Relaxed surfaces of TeSeBe2 (Pna21)

Miller indices refer to the conventional cell with roughly a = 6.6 Å, b = 7.6 Å, c = 6.3 Å. A slab's termination, or an adsorbate's site, needn't be the most stable one. Unless it was free, the lattice is the bulk crystal's, which may come from another functional.

A (010) slab (16 Be, 8 Se and 8 Te atoms), relaxed in r2SCAN+rVV10:
32
Lattice="6.2789 0 0 0 6.5799 0 0 0 27.7644" pbc="T T F"
Te 3.138 6.079 7.047
Se 0.027 3.757 7.172
Be 5.364 5.609 7.62
Be 2.078 4.079 7.734
Be 5.433 2.848 8.989
Te 0.033 0.591 9.132
Be 2.48 0.596 9.141
Se 3.167 2.771 9.115
Be 2.469 3.928 10.941
Te 0.03 3.858 11.046
Se 3.169 6.068 11
Be 5.425 6.116 11.145
Be 2.286 0.459 12.816
Se 0.032 0.514 12.943
Te 3.173 2.712 12.929
Be 5.608 2.646 13.034
Be 5.608 5.936 14.73
Se 0.032 3.804 14.821
Te 3.173 6.002 14.835
Be 2.286 3.749 14.948
Be 5.425 2.826 16.619
Te 0.03 0.568 16.718
Be 2.469 0.638 16.823
Se 3.169 2.778 16.765
Te 0.033 3.881 18.633
Be 2.48 3.886 18.624
Se 3.167 6.061 18.649
Be 5.433 6.138 18.775
Be 2.078 0.789 20.03
Be 5.364 2.319 20.145
Se 0.027 0.467 20.592
Te 3.138 2.789 20.717

A (110) slab (24 Be, 12 Se and 12 Te atoms), relaxed in r2SCAN+rVV10 with the first 16 atoms held:
48
Lattice="6.2789 0 0 0 10.0543 0 0 0 28.3381" pbc="T T F"
Te 0.004 3.968 12.105
Be 2.438 3.933 12.23
Se 3.14 1.821 12.529
Be 5.394 1.77 12.637
Be 2.255 7.406 13.34
Se 0 7.52 13.305
Be 5.394 5.513 13.748
Se 3.14 5.399 13.783
Be 2.255 1.095 14.451
Se 0 1.043 14.559
Be 5.577 8.986 14.858
Te 3.143 8.95 14.983
Te 0.004 4.672 15.848
Be 2.438 4.8 15.83
Be 5.577 2.37 16.233
Te 3.143 2.499 16.215
Te 6.263 9.726 6.941
Se 3.142 7.563 7.521
Be 2.199 9.473 7.715
Be 5.212 7.903 8.006
Se 6.265 3.228 8.255
Be 5.476 1.205 8.686
Se 3.153 1.088 8.785
Be 2.003 2.932 8.798
Be 2.265 6.868 9.427
Se 0 6.769 9.554
Be 5.599 4.609 9.839
Te 3.15 4.649 9.964
Te 6.274 0.358 10.863
Be 2.432 0.475 10.879
Be 5.584 8.108 11.258
Te 3.141 8.232 11.253
Te 0.005 8.295 17.095
Be 2.443 8.223 17.185
Se 3.139 6.113 17.53
Be 5.391 6.093 17.584
Se 6.275 1.791 18.298
Be 2.284 1.73 18.373
Se 3.14 9.718 18.718
Be 5.41 9.817 18.81
Be 5.305 3.405 19.42
Se 0.02 5.357 19.546
Be 2.342 5.354 19.527
Te 3.106 3.131 20.153
Be 2.206 8.687 20.381
Be 5.33 6.97 20.676
Te 6.255 9.126 20.981
Te 3.107 6.765 21.371

A (320) slab (48 Be, 24 Se and 24 Te atoms), relaxed in r2SCAN+rVV10:
96
Lattice="6.2789 0 0 0 26.3309 0 0 0 24.023" pbc="T T F"
Te 3.157 16.827 7.027
Te 3.14 23.423 6.982
Te 0.037 12.685 7.103
Te 0.014 19.226 7.062
Se 0.029 6.101 7.217
Se 0.012 25.817 7.167
Se 3.167 3.889 7.262
Se 3.187 10.457 7.3
Be 5.348 23.951 7.567
Be 2.061 25.427 7.575
Be 5.218 4.323 7.722
Be 2.074 5.665 7.71
Be 5.383 17.158 7.702
Be 2.247 18.9 7.72
Be 5.252 10.709 7.844
Be 2.258 12.304 7.843
Be 5.63 7.174 9.038
Be 5.622 0.404 9.069
Te 3.186 0.56 9.065
Te 0.042 2.751 9.145
Be 2.484 2.922 9.144
Be 2.31 9.449 9.063
Be 5.454 13.771 9.114
Be 2.314 15.784 9.057
Be 5.446 20.17 9.146
Be 2.485 22.43 9.13
Te 0.038 22.451 9.119
Te 3.183 7.182 9.164
Se 0.042 9.326 9.178
Se 3.177 13.717 9.24
Se 0.042 15.853 9.163
Se 3.177 20.263 9.154
Be 2.293 19.221 10.939
Te 3.18 16.964 11.009
Be 5.616 17.018 10.962
Se 0.037 19.149 10.968
Se 3.177 23.572 10.99
Be 5.434 23.695 11.023
Be 2.301 25.641 10.982
Se 0.041 25.759 10.986
Se 3.178 3.867 11.094
Te 0.041 6.072 11.127
Be 5.619 10.289 11.12
Te 3.179 10.426 11.117
Te 0.039 12.624 11.104
Be 5.44 3.795 11.186
Be 2.481 6.013 11.223
Be 2.476 12.759 11.171
Be 5.621 0.557 12.8
Be 2.3 2.775 12.837
Te 3.181 0.497 12.896
Se 0.039 2.702 12.929
Be 5.616 20.141 12.852
Te 3.179 20.276 12.919
Te 0.039 22.475 12.907
Be 2.48 22.612 12.903
Se 3.18 7.142 13.037
Be 5.44 7.26 13.041
Be 2.294 9.206 13
Se 0.038 9.329 13.033
Te 0.041 15.937 13.014
Be 5.433 13.68 13.084
Se 3.176 13.752 13.055
Be 2.477 15.883 13.061
Se 0.038 19.183 14.783
Se 3.181 23.574 14.845
Be 5.624 3.647 14.879
Te 3.182 3.818 14.878
Te 3.178 10.45 14.904
Be 5.625 10.47 14.893
Se 0.037 12.638 14.869
Be 2.307 12.731 14.877
Se 3.181 17.047 14.86
Be 2.314 19.13 14.909
Te 0.043 25.719 14.86
Te 0.046 6.01 14.958
Be 2.482 6.166 14.955
Be 5.453 17.117 14.966
Be 5.449 23.452 14.96
Be 2.49 25.727 14.985
Be 5.398 20.597 16.18
Be 2.113 22.192 16.179
Be 5.213 0.905 16.313
Be 2.079 2.247 16.301
Be 5.386 14 16.303
Be 2.243 15.742 16.321
Be 5.201 7.473 16.448
Be 2.209 8.949 16.456
Se 0.047 22.444 16.723
Se 3.169 0.469 16.806
Se 0.028 2.68 16.761
Se 3.152 7.084 16.856
Te 3.176 20.216 16.92
Te 0.001 9.478 17.041
Te 3.153 13.675 16.961
Te 0.017 16.074 16.996

A (100) slab (16 Be, 8 Se and 8 Te atoms), relaxed in r2SCAN+rVV10:
32
Lattice="6.2789 0 0 0 7.6022 0 0 0 25.4161" pbc="T T F"
Te 3.097 0.95 6.983
Se 3.132 4.753 7.205
Be 5.286 1.069 7.676
Be 5.142 4.648 7.79
Be 2.37 2.933 8.181
Se 0.035 2.872 8.295
Te 0.062 6.644 8.29
Be 2.546 6.573 8.326
Te 3.169 2.842 10.49
Be 5.599 2.755 10.466
Se 3.176 6.65 10.527
Be 5.424 6.744 10.601
Be 2.299 0.841 11.522
Se 0.04 0.949 11.576
Te 0.045 4.745 11.643
Be 2.485 4.848 11.687
Be 5.624 1.047 13.729
Te 3.184 0.944 13.773
Se 3.18 4.75 13.84
Be 5.439 4.642 13.894
Be 2.285 2.943 14.815
Se 0.037 2.849 14.889
Te 0.03 6.643 14.926
Be 2.46 6.556 14.95
Te 3.201 2.843 17.126
Be 5.686 2.772 17.09
Se 3.174 6.673 17.121
Be 5.509 6.734 17.235
Be 2.003 0.847 17.626
Be 2.146 4.87 17.74
Se 6.271 0.952 18.211
Te 6.236 4.752 18.434

A (210) slab (32 Be, 16 Se and 16 Te atoms), relaxed in r2SCAN+rVV10 with the first 24 atoms held:
64
Lattice="6.2789 0 0 0 16.5671 0 0 0 25.7695" pbc="T T F"
Se 3.14 16.368 10.898
Be 5.394 16.286 10.985
Te 0.004 1.976 11.139
Be 2.438 1.905 11.247
Be 5.577 6.189 11.576
Te 3.143 6.317 11.598
Te 0.004 8.5 11.9
Be 2.438 8.628 11.922
Be 5.577 12.912 12.252
Te 3.143 12.841 12.36
Be 2.255 15.098 12.513
Se 0 15.016 12.601
Se 3.14 2.837 13.169
Be 5.394 2.956 13.169
Be 2.255 4.884 13.349
Se 0 5.003 13.349
Se 3.14 9.391 13.917
Be 5.394 9.31 14.005
Te 0.004 11.566 14.158
Be 2.438 11.495 14.266
Be 5.577 15.779 14.596
Te 3.143 15.907 14.618
Te 0.004 1.523 14.92
Be 2.438 1.651 14.942
Se 3.126 0.205 7.098
Se 6.273 2.41 7.273
Be 5.165 0.601 7.596
Be 2.039 1.926 7.729
Se 3.145 6.804 7.837
Te 6.276 9.042 7.935
Be 5.212 6.983 8.403
Te 3.085 13.191 8.367
Be 2.225 8.58 8.602
Te 0.032 15.459 8.825
Be 2.512 15.529 8.85
Be 5.286 13.346 9.05
Be 5.589 3.304 9.188
Te 3.142 3.303 9.321
Se 0.002 5.439 9.545
Be 2.268 5.574 9.455
Se 3.139 9.833 10.149
Be 5.416 9.875 10.064
Be 2.289 11.924 10.26
Se 0.005 11.946 10.351
Te 3.149 5.871 15.384
Be 5.603 5.874 15.362
Se 0.007 8.043 15.624
Be 2.278 8.154 15.616
Se 3.149 12.45 16.172
Be 5.424 12.497 16.256
Se 0.002 14.577 16.369
Be 2.282 14.521 16.455
Be 2.15 4.28 16.813
Se 3.158 2.37 16.976
Be 5.481 2.373 17.071
Be 5.358 9.227 17.206
Te 6.225 4.665 17.391
Be 2.211 10.965 17.446
Te 3.12 8.831 17.802
Be 5.359 15.844 17.905
Be 2.052 0.84 18.112
Te 6.261 11.205 18.141
Te 3.137 15.365 18.583
Se 6.276 1.052 18.671

A (120) slab (32 Be, 16 Se and 16 Te atoms), relaxed in r2SCAN+rVV10:
64
Lattice="6.2789 0 0 0 15.1979 0 0 0 25.49" pbc="T T F"
Te 6.235 1.892 7.074
Te 6.252 5.727 7.068
Se 6.276 9.485 7.183
Se 6.253 13.25 7.186
Be 1.992 13.267 7.678
Be 2.149 2.054 7.751
Be 2.159 5.728 7.848
Be 2.004 9.348 7.785
Be 5.508 7.707 8.246
Be 5.686 11.363 8.202
Te 3.202 11.336 8.297
Be 5.685 15.07 8.324
Te 3.204 15.194 8.295
Be 5.514 3.815 8.372
Se 3.177 3.861 8.366
Se 3.171 7.602 8.368
Se 0.031 3.761 10.508
Be 2.279 3.777 10.461
Be 2.455 7.718 10.548
Se 0.041 15.177 10.507
Te 0.024 7.599 10.572
Te 0.034 11.418 10.573
Be 2.287 15.074 10.6
Be 2.463 11.418 10.685
Be 5.627 1.868 11.494
Te 3.189 1.866 11.649
Te 3.182 5.672 11.648
Be 5.44 13.427 11.581
Be 5.621 5.552 11.687
Se 3.176 9.529 11.654
Se 3.181 13.321 11.655
Be 5.436 9.51 11.777
Be 2.296 9.478 13.713
Te 0.049 1.924 13.841
Se 0.041 5.667 13.835
Se 0.037 9.459 13.837
Te 0.042 13.315 13.842
Be 2.482 13.436 13.803
Be 2.3 5.56 13.909
Be 2.488 1.922 13.996
Be 5.603 7.57 14.805
Be 5.427 3.913 14.89
Te 3.174 7.57 14.917
Be 5.595 11.27 14.942
Te 3.164 11.389 14.918
Se 3.171 0.029 14.982
Be 5.418 0.012 15.029
Se 3.181 3.811 14.983
Se 0.031 11.386 17.122
Se 0.038 15.126 17.124
Be 2.375 15.172 17.118
Te 0.065 3.794 17.195
Be 2.546 3.918 17.166
Te 0.062 7.652 17.193
Be 2.368 11.281 17.244
Be 2.546 7.625 17.288
Be 5.298 13.26 17.642
Be 5.288 1.736 17.739
Be 5.144 9.64 17.705
Be 5.131 5.721 17.812
Se 3.113 5.738 18.304
Se 3.137 9.503 18.307
Te 3.096 1.897 18.416
Te 3.112 13.26 18.422

A (210) slab (64 Be, 32 Se and 32 Te atoms), relaxed in r2SCAN+rVV10:
128
Lattice="6.2789 0 0 0 33.1341 0 0 0 26.518" pbc="T T F"
Se 3.16 0.218 7.087
Se 0.029 2.423 7.279
Be 5.199 0.611 7.588
Be 2.074 1.938 7.726
Se 3.165 23.363 7.849
Se 3.184 6.801 7.87
Te 0.035 9.037 7.944
Te 0.024 25.618 7.942
Te 3.119 29.748 8.344
Be 5.251 6.983 8.435
Te 3.158 13.182 8.368
Be 5.218 23.576 8.415
Be 2.258 8.573 8.629
Be 2.247 25.133 8.62
Te 0.016 15.558 8.686
Te 0.064 32.03 8.813
Be 2.544 32.089 8.824
Be 5.385 13.428 9.073
Te 3.117 19.754 9.093
Be 5.312 29.917 9.056
Be 5.628 3.316 9.196
Te 3.18 3.313 9.32
Be 2.25 15.162 9.298
Be 2.366 22.04 9.444
Be 2.306 5.581 9.494
Se 0.038 5.444 9.587
Se 0.044 22.06 9.566
Be 5.315 20.147 9.691
Be 5.452 9.888 10.064
Be 5.439 26.456 10.066
Se 3.176 9.819 10.181
Se 3.163 26.393 10.162
Be 2.307 28.48 10.232
Be 2.314 11.895 10.251
Se 0.042 11.952 10.361
Se 0.027 28.521 10.37
Be 5.444 16.259 10.859
Se 3.176 16.354 10.879
Se 3.179 32.918 10.868
Be 5.432 32.869 10.972
Te 0.04 1.995 11.145
Te 0.039 18.541 11.098
Be 2.49 18.524 11.103
Be 2.481 1.905 11.227
Be 5.617 6.186 11.629
Te 3.176 6.318 11.647
Be 5.607 22.793 11.617
Te 3.171 22.87 11.605
Te 0.038 8.507 11.897
Te 0.032 25.092 11.906
Be 2.472 25.188 11.948
Be 2.475 8.632 11.981
Te 3.179 12.839 12.328
Be 5.617 12.898 12.285
Te 3.166 29.407 12.315
Be 5.6 29.465 12.299
Se 0.035 15.021 12.546
Be 2.294 15.096 12.525
Be 2.295 31.662 12.495
Se 0.036 31.582 12.579
Se 3.174 19.395 13.103
Be 5.425 19.522 13.147
Se 3.179 2.837 13.163
Be 5.436 2.967 13.178
Be 2.297 21.44 13.34
Be 2.286 4.885 13.371
Se 0.035 5.012 13.415
Se 0.039 21.57 13.355
Se 3.175 25.959 13.939
Be 5.433 9.311 13.993
Se 3.175 9.386 13.972
Be 5.435 25.879 14.023
Be 2.477 11.509 14.233
Te 0.04 11.568 14.19
Te 0.027 28.134 14.203
Be 2.46 28.076 14.219
Be 5.615 15.775 14.537
Te 3.178 15.9 14.621
Te 3.172 32.449 14.612
Be 5.611 32.353 14.57
Te 0.032 1.537 14.913
Be 2.468 1.615 14.901
Te 0.037 18.089 14.871
Be 2.478 18.221 14.889
Be 5.62 22.502 15.291
Te 3.178 5.867 15.42
Be 5.63 5.883 15.415
Te 3.18 22.412 15.373
Be 2.293 24.672 15.546
Se 0.036 8.053 15.639
Se 0.039 24.623 15.65
Be 2.304 8.148 15.659
Se 3.167 29.02 16.148
Se 3.181 12.455 16.157
Be 5.453 12.512 16.267
Se 0.037 14.588 16.337
Be 5.446 29.061 16.286
Se 0.024 31.149 16.356
Be 2.313 14.519 16.454
Be 2.3 31.085 16.452
Be 2.176 4.26 16.827
Se 3.178 18.963 16.931
Se 3.183 2.348 16.952
Be 5.445 18.826 17.024
Be 5.505 2.368 17.074
Be 5.39 9.245 17.22
Te 0.041 21.094 17.198
Be 2.488 21.091 17.322
Te 6.256 4.654 17.425
Be 2.246 10.979 17.445
Be 2.173 27.624 17.462
Te 3.204 25.511 17.705
Be 5.684 25.453 17.694
Te 3.155 8.849 17.832
Be 5.398 15.834 17.889
Be 5.386 32.408 17.898
Be 2.078 0.832 18.103
Be 2.112 17.424 18.083
Te 0.019 11.225 18.15
Te 6.258 27.793 18.174
Te 3.175 15.37 18.574
Se 0.044 17.606 18.648
Te 3.164 31.923 18.576
Se 0.026 1.045 18.669
Be 5.214 22.469 18.792
Be 2.059 23.796 18.93
Se 3.168 21.984 19.239
Se 0.02 24.19 19.431

A (110) slab (48 Be, 24 Se and 24 Te atoms), relaxed in r2SCAN+rVV10:
96
Lattice="6.2789 0 0 0 20.1086 0 0 0 29.5881" pbc="T T F"
Te 6.272 0.402 6.963
Te 3.143 18.153 7.365
Be 2.213 0.199 7.665
Be 5.371 18.597 7.964
Te 6.26 4.027 8.186
Te 0.024 14.05 8.183
Se 3.183 1.809 8.798
Be 5.508 1.81 8.812
Se 3.175 11.885 8.771
Be 2.167 3.748 8.926
Be 2.247 13.803 8.97
Be 5.242 12.228 9.256
Se 0.007 7.544 9.5
Be 2.302 17.472 9.541
Se 0.03 17.557 9.622
Be 5.506 5.517 9.936
Se 3.172 5.371 10.02
Be 2.021 7.227 10.039
Be 5.444 15.496 9.954
Se 3.166 15.462 10.069
Be 2.296 11.185 10.677
Se 0.031 1.043 10.805
Be 2.282 1.077 10.759
Se 0.028 11.092 10.805
Be 5.626 8.929 11.078
Te 3.175 8.954 11.19
Be 5.612 19.044 11.168
Te 3.174 18.988 11.255
Te 0.022 4.667 12.102
Be 2.454 4.786 12.124
Te 0.027 14.722 12.117
Be 2.465 14.852 12.13
Be 5.62 2.365 12.49
Te 3.179 2.493 12.496
Be 5.607 12.419 12.519
Te 3.166 12.542 12.511
Te 0.026 8.286 13.34
Te 0.033 18.324 13.376
Be 2.459 8.25 13.454
Be 2.468 18.29 13.486
Se 3.169 6.137 13.766
Se 3.167 16.178 13.796
Be 5.43 6.081 13.864
Be 5.421 16.12 13.891
Se 0.031 1.771 14.549
Be 2.281 1.651 14.59
Be 2.282 11.712 14.603
Se 0.028 11.828 14.569
Se 3.167 9.703 15.019
Be 5.422 9.818 14.985
Se 3.17 19.76 15.039
Be 5.421 19.88 14.998
Be 2.281 5.411 15.697
Be 2.29 15.45 15.724
Se 0.027 5.352 15.792
Se 0.029 15.394 15.822
Be 5.607 3.241 16.102
Be 5.598 13.281 16.134
Te 3.173 3.207 16.212
Te 3.166 13.245 16.248
Te 0.027 8.989 17.077
Be 2.467 9.112 17.069
Te 0.039 19.038 17.092
Be 2.48 19.166 17.098
Be 5.605 6.679 17.458
Te 3.166 6.809 17.471
Be 5.593 16.745 17.464
Te 3.161 16.864 17.487
Te 0.034 2.543 18.333
Be 2.472 2.487 18.42
Te 0.036 12.577 18.398
Be 2.487 12.602 18.51
Be 5.421 0.346 18.829
Se 3.17 0.379 18.783
Se 3.167 10.439 18.783
Be 5.435 10.346 18.912
Se 0.026 6.069 19.519
Be 5.161 14.304 19.55
Be 2.304 6.035 19.634
Se 0.033 16.16 19.568
Be 2.367 16.014 19.652
Se 3.17 3.974 19.966
Be 5.441 4.059 20.047
Se 3.146 13.987 20.088
Be 2.103 9.303 20.332
Be 5.386 7.728 20.618
Be 5.306 17.783 20.662
Se 0.035 9.646 20.817
Se 0.043 19.722 20.79
Be 2.368 19.721 20.776
Te 3.163 7.481 21.405
Te 3.121 17.503 21.402
Be 2.232 2.934 21.624
Be 5.353 1.223 21.923
Te 0.003 3.378 22.223
Te 3.132 1.02 22.625
